Relaxed structures from a DFT study of these cases:
- an O vacancy with added S near the interface of amorphous HfO2 on amorphous InGa3Zn2O8
- an O vacancy near the interface of amorphous HfO2 on amorphous InGa3Zn2O8

They can include metastable forms and reference structures, such as a clean host or a free molecule. Learned potentials proposed many of the starting structures, and made any amorphous part.

A periodic cell (Ga30Hf40In10O159SZn20, charge +2), relaxed in HSE06:
260
Lattice="11 0 0 0 11 0 0 0 25.96" pbc="T T T"
Ga 0.877 4.846 0.177
O 0.621 1.285 0.388
Ga 1.833 9.294 0.563
O 4.532 5.711 0.674
O 0.666 7.891 0.701
O 4.335 10.957 0.659
O 10.248 5.798 0.91
O 3.497 8.431 0.902
Zn 4.767 1.877 0.986
In 9.758 2.39 1.119
O 7.669 9.927 1.317
Zn 7.269 0.822 1.708
O 1.836 5.464 1.671
O 7.224 5.843 1.663
Zn 7.115 7.933 1.816
In 9.755 9.821 1.87
O 0.986 10.282 1.912
Ga 1.398 1.234 2.139
O 6.222 2.584 2.129
Zn 5.753 4.554 2.08
Ga 4.525 9.739 2.097
O 3.148 1.985 2.16
Ga 0.504 6.735 2.242
O 9.116 7.785 2.305
O 0.588 2.966 2.399
O 9.322 0.831 2.503
O 8.883 3.668 2.532
Ga 8.917 5.534 2.513
In 3.459 6.744 2.458
Zn 2.642 3.806 2.678
O 5.232 8.038 2.85
O 5.777 0.011 3.006
O 1.7 7.818 3.122
O 4.254 4.906 3.332
O 3.309 10.132 3.409
O 10.605 5.728 3.516
Zn 7.576 2.786 3.62
Zn 4.043 0.957 3.671
Ga 1.488 9.609 3.724
Ga 0.21 4.022 3.897
O 1.173 0.69 4.046
O 10.321 9.617 4.005
O 8.194 6.037 4.238
In 10.107 0.776 4.53
O 1.946 4.243 4.535
In 9.109 7.909 4.473
Ga 6.775 10.599 4.473
O 7.144 8.832 4.627
Ga 5.482 7.841 4.694
O 8.044 0.927 4.943
O 3.454 6.878 4.896
O 10.281 2.937 5.047
O 6.623 3.529 5.057
Ga 3.503 5.038 5.137
O 3.714 1.799 5.297
Ga 7.248 5.153 5.497
O 1.682 9.316 5.59
O 5.897 6.364 5.653
O 5.932 0.156 6.005
In 1.94 1.054 6.011
Zn 5.105 2.8 6.1
Ga 2.826 8.028 6.176
O 4.65 8.654 6.309
O 9.837 7.823 6.41
O 10.833 0.264 6.564
Zn 0.064 9.276 6.687
Ga 7.492 1.035 6.77
Ga 10.557 3.357 6.817
O 4.11 4.403 6.77
Ga 4.792 10.308 7.13
O 7.968 5.182 7.222
O 1.151 2.541 7.25
O 10.585 5.107 7.313
Zn 5.79 7.165 7.37
O 6.359 2.275 7.542
O 3.078 10.904 7.456
O 9.175 2.285 7.57
Ga 9.137 6.611 7.602
O 2.147 7.555 7.809
O 8.353 10.718 7.802
Zn 0.993 6.05 8.076
O 7.49 7.665 8.149
Ga 9.955 0.6 8.22
In 7.751 3.569 8.573
O 5.822 10.355 8.643
Ga 4.277 4.591 8.655
O 4.626 6.525 8.724
O 0.421 9.801 8.698
Zn 1.907 2.378 8.928
Ga 7.474 9.367 8.852
Ga 2.251 10.172 8.948
Zn 5.548 1.415 9.159
O 3.837 2.814 9.211
O 10.202 6.914 9.2
O 2.37 5.378 9.388
O 6.062 4.521 9.556
Ga 3.058 7.249 9.715
O 3.537 9.097 9.681
O 2.111 0.665 10.025
O 7.295 1.895 9.971
Ga 10.747 8.669 10.031
O 9.933 0.914 10.069
O 8.937 9.298 10.164
In 6.155 6.526 10.317
O 8.903 4.11 10.365
O 0.847 2.962 10.5
O 6.38 8.724 10.542
Ga 9.536 5.839 10.606
O 1.357 7.817 10.665
Ga 4.874 9.837 10.766
O 4.996 0.669 10.876
Ga 1.622 4.557 10.874
Ga 8.325 0.765 10.997
Zn 0.567 0.503 11.136
O 8.095 6.797 11.112
In 3.464 1.953 11.224
Zn 7.176 3.311 11.312
O 4.245 6.702 11.252
O 0.062 5.332 11.559
O 3.172 3.983 11.727
Ga 7.939 8.682 11.661
In 10.178 3.081 11.91
O 0.121 9.681 11.883
O 7.767 10.578 12.283
O 8.226 2.034 12.47
Ga 1.11 8.12 12.516
O 4.435 9.412 12.511
S 6.158 4.733 12.612
Ga 3.806 5.478 12.551
O 10.959 1.358 12.827
O 2.779 1.011 12.919
O 2.147 6.448 13.028
O 10.537 7.417 13.262
O 1.103 3.689 13.438
O 7.538 8.16 13.373
O 9.506 4.295 13.515
Zn 5.739 8.594 13.541
Zn 10.344 10.53 13.454
Hf 0.198 5.51 13.712
Zn 3.244 10.276 13.679
Hf 7.458 0.863 14.084
O 6.723 4.646 14.137
Hf 1.545 1.942 14.163
O 1.941 8.733 14.178
O 4.053 5.354 14.452
Zn 8.905 7.584 14.519
O 8.967 10.795 14.827
O 5.801 2.039 14.85
Hf 3.001 7.098 14.924
O 0.57 0.078 15.033
O 4.857 7.977 15.136
O 6.123 10.531 15.168
O 8.559 2.237 15.274
Hf 8.554 4.253 15.315
O 9.736 5.967 15.283
O 3.279 2.547 15.354
Hf 5.082 3.884 15.377
O 1.39 5.807 15.423
O 3.122 10.682 15.588
O 0.65 2.419 16.01
Hf 10.045 1.094 16.144
Hf 4.689 0.766 16.221
O 7.828 7.792 16.303
Hf 1.351 9.618 16.311
O 6.847 4.662 16.5
Hf 6.139 8.946 16.508
O 2.595 7.923 16.706
O 10.801 8.002 16.674
Hf 0.058 5.964 16.903
O 9.81 4.279 17.018
Hf 2.259 3.001 17.178
O 4.338 3.927 17.227
O 10.385 10.443 17.338
O 6.066 1.383 17.639
O 4.882 10.019 17.705
O 5.398 7.458 17.801
Hf 9.147 8.636 17.75
O 3.556 1.6 17.868
O 1.555 4.722 17.935
O 7.542 9.881 17.899
O 9.557 1.75 17.993
Hf 6.747 6.03 17.975
O 2.122 10.118 18.03
Hf 3.498 8.292 18.513
O 1.191 2.023 18.656
O 8.347 6.946 18.75
Hf 5.266 2.895 18.851
Hf 10.389 3.478 18.889
O 10.721 5.904 18.926
O 1.601 7.754 19.221
Hf 6.5 0.136 19.319
Hf 10.084 0.259 19.327
O 5.955 4.879 19.296
Hf 2.718 0.542 19.436
O 3.649 6.407 19.523
O 10.081 9.024 19.491
O 8.807 4.359 19.829
O 6.947 2.223 19.861
Hf 1.66 5.782 19.873
O 4.711 1.036 20.034
O 3.42 9.578 20.141
O 0.834 10.915 20.304
O 8.336 10.941 20.27
O 4.144 3.468 20.419
O 9.981 2.018 20.469
O 0.654 4.013 20.461
Hf 9.427 6.243 20.475
Hf 0.852 8.89 20.702
O 6.198 9.756 20.918
Hf 4.603 5.355 21.126
O 2.439 1.659 21.207
O 0.267 6.857 21.299
Hf 7.74 3.328 21.362
O 8.216 7.603 21.377
Hf 0.61 2.27 21.593
O 2.573 5.659 21.696
O 6.546 4.912 21.82
Hf 8.129 9.584 21.848
O 5.282 7.187 21.919
Hf 4.442 9.106 21.905
O 10.278 9.526 22
Hf 4.267 2.069 22.071
O 8.98 5.244 22.231
O 2.301 8.474 22.15
O 6.279 2.22 22.52
O 4.299 0.01 22.558
O 4.202 4.03 22.879
Hf 7.165 6.607 22.873
O 8.736 2.713 23.028
Hf 1.646 6.788 23.104
O 0.482 3.437 23.189
O 0.46 0.909 23.267
O 7.167 8.647 23.452
O 8.669 10.686 23.544
Hf 10.672 10.16 23.843
Hf 9.647 4.336 23.945
O 0.304 8.203 23.957
O 4.316 8.927 24.026
O 3.193 1.721 24.057
Hf 7.133 2.155 24.436
O 5.821 5.946 24.41
O 3.129 6.372 24.379
O 0.316 5.77 24.477
O 8.596 6.395 24.497
Hf 3.93 10.859 24.588
O 6.096 0.278 24.693
Hf 1.284 2.173 24.703
Hf 4.15 4.467 24.804
O 1.94 10.261 24.976
O 8.027 3.881 25.108
Hf 7.486 9.907 25.164
O 5.417 2.982 25.382
Hf 10.191 7.328 25.393
Hf 4.66 7.44 25.364
O 2.339 3.825 25.474
O 10.69 3.468 25.563
O 9.604 9.351 25.558
Zn 7.238 5.502 25.758
O 8.24 1.235 25.907
O 6.373 8.274 25.94

A periodic cell (Ga30Hf40In10O159SZn20, charge +1, net moment 1 μB), relaxed in HSE06:
260
Lattice="11 0 0 0 11 0 0 0 25.96" pbc="T T T"
O 6.312 8.373 0.015
Ga 0.865 4.816 0.23
O 0.623 1.32 0.358
Ga 1.823 9.333 0.573
O 4.29 10.991 0.67
O 4.516 5.743 0.754
O 0.555 8.03 0.821
O 3.471 8.465 0.92
Zn 4.768 1.892 1.01
O 10.293 5.824 0.954
In 9.7 2.463 1.083
O 7.71 9.954 1.333
Zn 7.289 0.852 1.733
O 1.848 5.517 1.689
O 7.191 5.87 1.726
Zn 7.088 7.975 1.8
In 9.785 9.821 1.827
O 1.04 10.373 1.927
Ga 1.396 1.321 2.095
Zn 5.715 4.589 2.1
Ga 4.512 9.794 2.108
O 3.15 2.045 2.173
O 6.223 2.639 2.175
O 0.592 3.074 2.329
Ga 0.529 6.781 2.276
O 9.041 7.778 2.35
O 9.347 0.88 2.444
In 3.482 6.785 2.461
O 8.907 3.751 2.568
Ga 8.893 5.64 2.571
Zn 2.642 3.858 2.701
O 5.244 8.103 2.862
O 5.776 0.076 2.988
O 1.732 7.878 3.144
O 4.238 4.922 3.385
O 3.348 10.204 3.478
O 10.598 5.823 3.558
Zn 4.053 1.049 3.708
Zn 7.552 2.916 3.658
Ga 1.51 9.7 3.695
Ga 0.155 4.089 3.836
O 1.167 0.831 4.024
O 10.284 9.682 3.951
O 8.189 6.085 4.341
In 10.079 0.831 4.458
In 9.049 7.999 4.489
Ga 6.756 10.708 4.479
O 1.881 4.293 4.563
Ga 5.488 7.907 4.705
O 7.107 8.946 4.686
O 3.522 6.944 4.839
O 8.013 1.053 4.897
O 10.255 3.004 5.004
Ga 3.445 5.096 5.141
O 3.708 2.079 5.243
O 6.675 3.619 5.185
O 1.595 9.358 5.529
Ga 7.259 5.26 5.662
O 5.93 6.512 5.773
In 1.873 1.464 5.93
O 5.864 0.359 5.952
Ga 2.792 8.124 6.013
Zn 5.066 3.035 6.182
O 4.585 8.789 6.293
O 9.695 8.002 6.447
O 10.817 0.383 6.468
Ga 7.427 1.298 6.719
Zn 0.027 9.37 6.654
Ga 10.363 3.538 6.755
O 4.018 4.62 6.833
Ga 4.682 10.495 7.014
O 10.487 5.295 7.205
O 2.979 0.137 7.267
O 0.974 2.775 7.281
O 7.923 5.313 7.408
Zn 5.653 7.353 7.438
O 8.995 2.446 7.461
O 6.285 2.432 7.637
Ga 9.069 6.771 7.648
O 2.075 7.528 7.587
O 8.247 10.885 7.712
Zn 1.045 5.92 7.906
Ga 9.888 0.796 8.009
O 7.362 7.872 8.279
O 0.461 9.764 8.603
O 5.618 10.583 8.604
Ga 4.162 4.748 8.787
Ga 7.319 9.669 8.832
Ga 2.167 10.484 8.79
In 7.675 3.602 8.881
O 4.518 6.78 8.912
Zn 5.226 1.613 9.023
Zn 1.719 2.669 8.982
O 3.72 2.948 9.118
O 10.094 7.151 9.245
Ga 2.81 7.522 9.339
O 2.289 5.58 9.357
O 5.973 4.713 9.481
O 3.402 9.316 9.521
O 10.24 1.082 9.735
O 2.048 0.901 9.882
Ga 10.824 8.774 10.015
O 7.48 1.781 10.077
In 6.258 6.669 10.171
O 9.145 4.194 10.252
O 8.801 9.789 10.297
O 6.335 8.998 10.471
Ga 9.562 5.932 10.588
O 1.398 7.839 10.62
Ga 4.748 10.036 10.643
O 4.768 0.938 10.818
O 1.248 3.319 10.761
Ga 8.779 0.715 10.887
O 8.125 6.919 11.116
Zn 0.676 0.539 11.192
Ga 1.827 5.138 11.181
In 3.21 2.329 11.309
O 3.574 4.493 11.31
Ga 7.877 8.728 11.535
Zn 6.305 1.781 11.63
O 10.994 5.49 11.641
O 0.061 9.6 11.8
In 10.383 3.268 11.864
O 5.277 6.774 11.98
O 10.043 1.212 12.257
O 4.388 9.609 12.373
O 7.458 0.454 12.45
Ga 4.702 5.157 12.533
Ga 1.077 8.054 12.531
O 2.067 0.932 12.615
O 2.027 6.367 12.825
S 6.408 3.652 12.859
Zn 5.582 8.314 13.185
O 4.033 2.76 13.337
O 7.541 8.676 13.275
O 1.021 3.587 13.419
Zn 10.346 10.53 13.408
O 9.417 4.266 13.517
O 10.533 7.441 13.496
Zn 3.069 10.365 13.483
Hf 0.134 5.449 13.83
O 2.075 8.679 14.055
Hf 2.219 2.164 14.269
O 4.259 5.363 14.306
Hf 7.343 0.661 14.42
Zn 8.932 7.945 14.431
Hf 3.073 6.967 14.705
O 4.866 7.942 14.946
O 8.958 10.586 14.863
O 0.44 10.544 15.009
O 3.212 0.42 15.104
O 5.81 1.839 15.239
O 8.675 2.082 15.236
Hf 5.063 3.72 15.265
O 1.561 5.7 15.286
O 6.136 10.35 15.353
Hf 8.637 4.127 15.481
O 6.84 4.921 15.612
O 10.005 5.612 15.585
O 0.861 1.917 15.806
O 3.15 3.191 15.781
Hf 10.143 0.852 16.072
O 8.008 7.83 16.088
Hf 4.712 0.445 16.431
Hf 6.142 8.575 16.425
Hf 1.158 9.27 16.361
O 2.575 7.684 16.592
O 10.803 7.826 16.777
Hf 0.52 5.889 17.019
O 0.019 3.85 17.116
O 5.268 3.894 17.274
Hf 1.867 2.916 17.357
O 10.336 10.238 17.439
O 8.397 4.177 17.532
O 4.728 9.65 17.496
O 5.424 7.063 17.602
O 6.07 1.085 17.807
Hf 6.721 5.411 17.833
Hf 9.026 8.364 17.836
O 2.189 10.049 17.819
O 9.535 1.649 17.863
O 3.531 1.659 17.918
O 2.13 4.862 18.008
O 7.379 9.536 18.023
Hf 3.578 8.02 18.422
O 1.054 1.557 18.668
O 8.155 6.72 18.664
Hf 9.953 3.509 18.82
Hf 5.279 2.693 18.93
O 10.688 5.686 18.902
O 1.635 7.55 19.109
Hf 10.238 0.322 19.232
Hf 2.723 0.348 19.394
Hf 6.607 10.964 19.422
O 6.113 4.608 19.551
O 10.046 8.34 19.601
O 3.785 6.355 19.657
O 6.993 2.022 19.928
Hf 1.726 5.604 19.919
O 3.529 9.376 20.012
O 4.691 0.876 20.076
O 0.734 3.819 20.208
O 8.791 4.411 20.179
O 0.87 10.587 20.2
O 8.514 10.721 20.165
O 9.933 1.97 20.427
Hf 9.392 6.367 20.434
O 4.133 3.371 20.476
Hf 0.818 8.639 20.652
O 2.359 1.52 21.148
O 6.243 9.755 21.061
Hf 4.673 5.268 21.202
O 0.327 6.664 21.327
Hf 7.565 3.294 21.372
O 8.072 7.621 21.354
Hf 0.577 2.297 21.509
O 2.609 5.522 21.747
Hf 4.412 9.006 21.874
Hf 8.185 9.559 21.888
O 5.289 7.144 22.01
O 10.31 9.402 22.017
Hf 4.181 1.963 22.062
O 6.545 4.877 22.061
O 2.314 8.348 22.091
O 9.035 5.547 22.4
O 4.201 10.915 22.546
O 6.184 2.135 22.555
O 4.187 3.945 22.937
O 8.655 2.789 22.99
Hf 7.22 6.627 22.956
O 0.438 3.464 23.114
Hf 1.652 6.699 23.109
O 0.441 0.915 23.235
O 7.268 8.648 23.543
O 8.727 10.712 23.543
Hf 10.73 10.134 23.821
Hf 9.625 4.369 23.913
O 3.158 1.675 24.043
O 0.378 8.167 23.993
O 4.286 8.887 24.028
Hf 7.08 2.176 24.44
O 3.13 6.338 24.416
O 0.322 5.753 24.518
O 5.812 5.946 24.505
Hf 3.921 10.821 24.575
O 6.075 0.272 24.688
Hf 1.254 2.184 24.656
O 8.554 6.447 24.681
Hf 4.138 4.47 24.813
O 1.907 10.249 24.959
O 8.04 3.872 25.14
Hf 7.519 9.949 25.175
O 5.411 2.989 25.426
Hf 10.219 7.32 25.407
Hf 4.659 7.443 25.385
O 10.674 3.479 25.533
O 2.325 3.811 25.486
O 9.636 9.375 25.547
Zn 7.237 5.466 25.831
O 8.193 1.246 25.902

A periodic cell (Ga30Hf40In10O159SZn20), relaxed in HSE06:
260
Lattice="11 0 0 0 11 0 0 0 25.96" pbc="T T T"
O 6.31 8.364 0.023
Ga 0.876 4.798 0.236
O 0.632 1.318 0.365
Ga 1.832 9.333 0.578
O 4.296 10.99 0.671
O 4.527 5.736 0.767
O 0.522 8.068 0.847
O 3.478 8.458 0.922
Zn 4.785 1.891 1.008
O 10.313 5.823 0.955
In 9.705 2.466 1.079
O 7.733 9.946 1.322
Zn 7.309 0.845 1.72
O 1.865 5.534 1.679
O 7.206 5.873 1.725
Zn 7.1 7.979 1.803
In 9.811 9.813 1.81
O 1.077 10.387 1.932
Ga 1.417 1.335 2.091
Zn 5.721 4.599 2.096
Ga 4.529 9.801 2.107
O 3.17 2.06 2.17
O 6.233 2.655 2.171
O 0.615 3.097 2.311
Ga 0.546 6.791 2.273
O 9.371 0.877 2.428
O 9.047 7.781 2.36
In 3.5 6.8 2.469
O 8.927 3.764 2.568
Ga 8.904 5.658 2.579
Zn 2.669 3.873 2.704
O 5.263 8.118 2.869
O 5.799 0.088 2.967
O 1.75 7.889 3.143
O 4.253 4.949 3.396
O 3.375 10.217 3.484
Zn 7.558 2.934 3.649
O 10.612 5.84 3.555
Zn 4.076 1.063 3.709
Ga 1.534 9.712 3.697
Ga 0.172 4.106 3.818
O 10.31 9.7 3.937
O 1.185 0.857 4.017
O 8.207 6.111 4.347
In 10.099 0.846 4.445
O 1.893 4.329 4.55
In 9.074 8.025 4.495
Ga 6.777 10.737 4.467
Ga 5.502 7.942 4.72
O 7.13 8.978 4.688
O 8.028 1.103 4.85
O 3.54 6.982 4.852
O 10.289 3.021 4.994
Ga 3.449 5.135 5.144
O 3.706 2.128 5.216
O 6.693 3.649 5.184
O 1.628 9.393 5.532
Ga 7.272 5.291 5.668
O 5.947 6.548 5.786
O 5.859 0.435 5.899
In 1.882 1.503 5.923
Ga 2.829 8.167 6.036
Zn 5.058 3.067 6.183
O 4.616 8.842 6.294
O 9.766 8.045 6.433
O 10.841 0.423 6.468
Ga 7.429 1.395 6.663
Ga 10.384 3.603 6.735
Zn 0.075 9.423 6.679
O 4.016 4.651 6.829
Ga 4.715 10.561 7.001
O 10.523 5.355 7.174
O 3.007 0.197 7.263
O 0.985 2.816 7.269
O 8.999 2.531 7.426
O 7.95 5.383 7.406
Zn 5.751 7.406 7.462
O 6.296 2.504 7.61
Ga 9.084 6.857 7.648
O 2.103 7.572 7.604
O 8.248 10.972 7.624
Zn 1.072 5.951 7.928
Ga 9.863 0.874 7.973
O 7.46 7.981 8.205
O 0.539 9.802 8.631
O 5.673 10.64 8.563
Ga 4.178 4.779 8.782
Ga 7.34 9.751 8.79
Ga 2.233 10.565 8.806
In 7.685 3.685 8.875
O 4.57 6.832 8.89
Zn 1.746 2.772 8.958
Zn 5.409 1.637 9.1
O 3.764 2.968 9.101
O 10.166 7.173 9.237
O 2.347 5.584 9.338
Ga 2.897 7.558 9.328
O 5.979 4.774 9.473
O 3.437 9.378 9.521
O 10.149 1.164 9.706
O 2.038 0.974 9.916
Ga 0.04 8.68 9.989
O 7.344 1.928 10.095
O 9.183 4.257 10.215
In 6.211 6.688 10.273
O 8.594 9.991 10.264
O 6.243 8.942 10.448
Ga 9.562 5.989 10.605
O 1.268 3.389 10.746
O 1.548 7.783 10.659
Ga 4.746 10.059 10.712
O 4.776 0.943 10.826
Ga 8.626 0.825 10.884
Zn 0.538 0.572 11.047
O 8.136 7.021 11.057
In 3.226 2.403 11.205
Ga 1.87 5.212 11.212
O 3.619 4.553 11.332
Ga 7.83 8.829 11.49
O 0 5.554 11.648
O 10.993 9.498 11.71
Zn 6.179 1.961 11.787
In 10.386 3.32 11.848
O 5.22 6.782 12.053
O 9.928 1.286 12.203
O 7.337 0.523 12.419
O 4.327 9.616 12.418
Ga 4.824 5.087 12.571
Ga 1.032 8.043 12.595
O 1.57 0.632 12.803
S 6.616 3.816 12.931
O 2.003 6.372 12.866
O 3.776 2.458 13.181
Zn 5.562 8.336 13.213
O 7.484 8.777 13.225
Zn 10.677 10.768 13.34
O 0.985 3.584 13.407
O 9.455 4.281 13.524
Zn 2.974 10.327 13.505
O 10.508 7.462 13.571
Hf 0.104 5.465 13.863
O 2.039 8.631 14.137
Hf 2.113 2.085 14.196
O 4.185 5.25 14.305
Hf 7.316 0.626 14.382
Zn 8.976 8.341 14.412
Hf 3.082 6.897 14.709
O 8.958 10.554 14.766
O 4.876 7.864 14.96
O 0.359 10.428 15.104
O 3.13 0.321 15.151
O 5.743 1.781 15.192
O 8.623 2.044 15.243
Hf 5.057 3.671 15.265
O 1.553 5.663 15.311
Hf 8.571 4.107 15.409
O 6.126 10.308 15.354
O 9.995 5.529 15.634
O 3.13 3.076 15.732
O 6.79 4.941 15.679
O 0.772 1.847 15.819
Hf 10.081 0.778 16.088
O 8.043 7.903 16.055
Hf 4.677 0.4 16.403
Hf 6.146 8.537 16.432
Hf 1.199 9.179 16.361
O 2.62 7.617 16.61
O 10.829 7.773 16.818
Hf 0.509 5.819 17.035
O 0.03 3.792 17.158
Hf 1.854 2.836 17.319
O 5.243 3.837 17.272
O 8.391 4.118 17.504
O 4.708 9.607 17.487
O 10.238 10.184 17.484
O 5.445 7.028 17.627
O 6.044 1.037 17.799
Hf 6.728 5.356 17.836
Hf 9.027 8.335 17.829
O 3.511 1.598 17.924
O 9.509 1.604 17.882
O 2.157 9.97 17.866
O 2.137 4.78 18.017
O 7.349 9.479 18.055
Hf 3.596 7.971 18.428
O 8.165 6.67 18.646
O 1.043 1.502 18.683
Hf 9.926 3.46 18.807
Hf 5.258 2.639 18.923
O 10.698 5.641 18.925
O 1.653 7.487 19.126
Hf 10.227 0.28 19.245
Hf 2.706 0.3 19.4
Hf 6.59 10.918 19.413
O 6.113 4.535 19.561
O 10.049 8.288 19.614
O 3.802 6.296 19.655
O 6.981 1.973 19.918
Hf 1.736 5.539 19.915
O 3.534 9.332 20.024
O 4.677 0.836 20.083
O 0.723 3.778 20.237
O 8.78 4.383 20.179
O 0.855 10.549 20.236
O 8.499 10.681 20.171
O 9.907 1.935 20.44
Hf 9.398 6.335 20.43
O 4.117 3.332 20.478
Hf 0.824 8.588 20.637
O 6.233 9.718 21.065
O 2.351 1.475 21.16
Hf 4.681 5.226 21.196
Hf 7.555 3.253 21.348
O 0.333 6.628 21.342
O 8.056 7.585 21.345
Hf 0.565 2.253 21.503
O 2.618 5.489 21.751
Hf 4.413 8.972 21.877
Hf 8.177 9.522 21.879
O 5.285 7.107 22.017
O 10.297 9.348 22.024
Hf 4.175 1.927 22.054
O 6.553 4.845 22.064
O 2.317 8.32 22.097
O 9.046 5.536 22.408
O 6.18 2.104 22.551
O 4.203 10.885 22.552
O 4.192 3.913 22.938
O 8.65 2.769 22.979
Hf 7.22 6.598 22.951
O 0.437 3.428 23.114
Hf 1.658 6.671 23.101
O 0.434 0.886 23.248
O 7.254 8.621 23.54
O 8.718 10.689 23.53
Hf 10.722 10.103 23.807
Hf 9.637 4.34 23.895
O 3.161 1.653 24.044
O 0.405 8.15 24.01
O 4.286 8.866 24.037
Hf 7.086 2.163 24.428
O 3.137 6.314 24.421
O 0.328 5.731 24.516
O 5.817 5.925 24.512
Hf 3.927 10.802 24.576
O 6.083 0.258 24.693
Hf 1.259 2.162 24.652
O 8.556 6.455 24.685
Hf 4.144 4.451 24.804
O 1.92 10.242 24.965
O 8.047 3.865 25.126
Hf 7.521 9.924 25.163
O 5.422 2.977 25.421
Hf 10.23 7.299 25.402
Hf 4.664 7.422 25.387
O 10.681 3.47 25.531
O 2.333 3.792 25.488
O 9.632 9.357 25.528
Zn 7.254 5.456 25.832
O 8.203 1.251 25.899
